Relaxed structures: FrOsF6

One point defect at a time was put into FrOsF6: F vacancy; F interstitial; Li interstitial. The perfect cell has 24 atoms. Its lattice was held, and the atoms relaxed.

FrOsF6 (R-3), spin-polarized, relaxed in PBEsol:
{"group": "R-3", "cell": {"a": 8.081, "c": 8.19}, "sites": [["F", "18f", 0.0668, 0.8532, 0.6357], ["Fr", "3a", 0, 0, 0], ["Os", "3b", 0, 0, 0.5]]}

A neutral F vacancy in FrOsF6 (R-3), 24-atom cell, spin-polarized, relaxed in PBEsol:
23
Lattice="-8.081 0 0 4.0405 -6.9984 0 0 0 8.1902" pbc="T T T"
F -3.7 -3.861 0.232
F -5.496 -1.921 0.213
F -2.916 -1.328 0.216
Fr 0.022 -0.098 0.175
Os -4.038 -2.363 1.335
F -4.376 -0.86 2.431
F -5.151 -3.399 2.457
F -2.58 -2.802 2.454
Fr -0.005 -4.616 2.685
F 0.322 -1.604 2.934
F 2.57 -6.457 3.084
F -2.909 -5.926 3.073
Os -4.042 -6.992 4.153
F -1.167 -0.9 5.341
F -6.649 -0.382 5.329
Fr -4.042 -2.216 5.427
F 0.3 -6.162 5.645
F -1.46 -4.173 5.687
F 1.162 -3.668 5.673
Os 0.002 -4.678 6.779
F -1.14 -5.7 7.884
F 1.464 -5.182 7.867
F -0.292 -3.19 7.907

A neutral F interstitial in FrOsF6 (R-3), 24-atom cell, spin-polarized, relaxed in PBEsol:
25
Lattice="-8.081 0 0 4.0405 -6.9984 0 0 0 8.1902" pbc="T T T"
F 1.341 -5.043 0.095
F -0.656 -3.279 0.168
F -2.892 -1.256 0.156
Os -4.096 -2.331 1.139
F -5.312 -3.397 2.062
F -2.722 -2.89 2.297
F -4.431 -0.896 2.316
F -2.907 -6.107 2.691
F 0.194 -1.583 2.733
Fr -0.035 -4.746 2.961
F 2.602 -6.55 3.07
Os -7.954 -0.127 3.924
F 2.162 -4.155 4.558
F -6.382 -0.718 4.765
F -3.922 -5.695 5.123
F -0.901 -1.135 5.149
Fr -3.91 -2.357 5.267
F 0.445 -5.945 5.967
F -1.52 -4.204 5.975
F 0.926 -3.322 6.301
Os -0.098 -4.604 7.148
Fr 3.949 -6.967 8.068
F -1.187 -5.815 8.081
F -3.743 -3.77 8.153
F -5.472 -1.755 8.176

A neutral Li interstitial in FrOsF6 (R-3), 24-atom cell, spin-polarized, relaxed in PBEsol:
25
Lattice="-8.081 0 0 4.0405 -6.9984 0 0 0 8.1902" pbc="T T T"
Fr 0.018 -0.064 0.001
F -5.605 -2.032 0.5
F -3.781 -3.997 0.688
F -3.007 -1.454 0.679
Os -4.219 -2.472 1.729
Fr -0.426 -4.649 2.199
F -2.937 -6.113 2.835
F -5.44 -3.525 2.81
F -4.621 -0.945 2.766
F -2.839 -2.909 2.963
F 0.146 -1.592 3.022
F 2.523 -6.398 3.11
Os -8.053 -0.031 4.093
Li 2.269 -4.763 4.259
F 0.67 -5.872 5.135
F -4.233 -5.392 5.126
F -6.547 -0.528 5.131
F -1.192 -3.955 5.262
F -1.082 -0.902 5.357
F 1.478 -3.501 5.51
Fr -3.876 -1.974 5.839
Os 0.142 -4.552 6.454
F -1.11 -5.681 7.356
F 1.486 -5.18 7.636
F -0.325 -3.171 7.692
